Relaxed crystal structures

CeRhZn (Pnma), relaxed in PBE:
{"group": "Pnma", "cell": {"a": 6.972, "b": 4.049, "c": 8.3}, "sites": [["Ce", "4c", 0.047, 0.25, 0.686], ["Rh", "4c", 0.2406, 0.25, 0.3713], ["Zn", "4c", 0.126, 0.25, 0.0581]]}
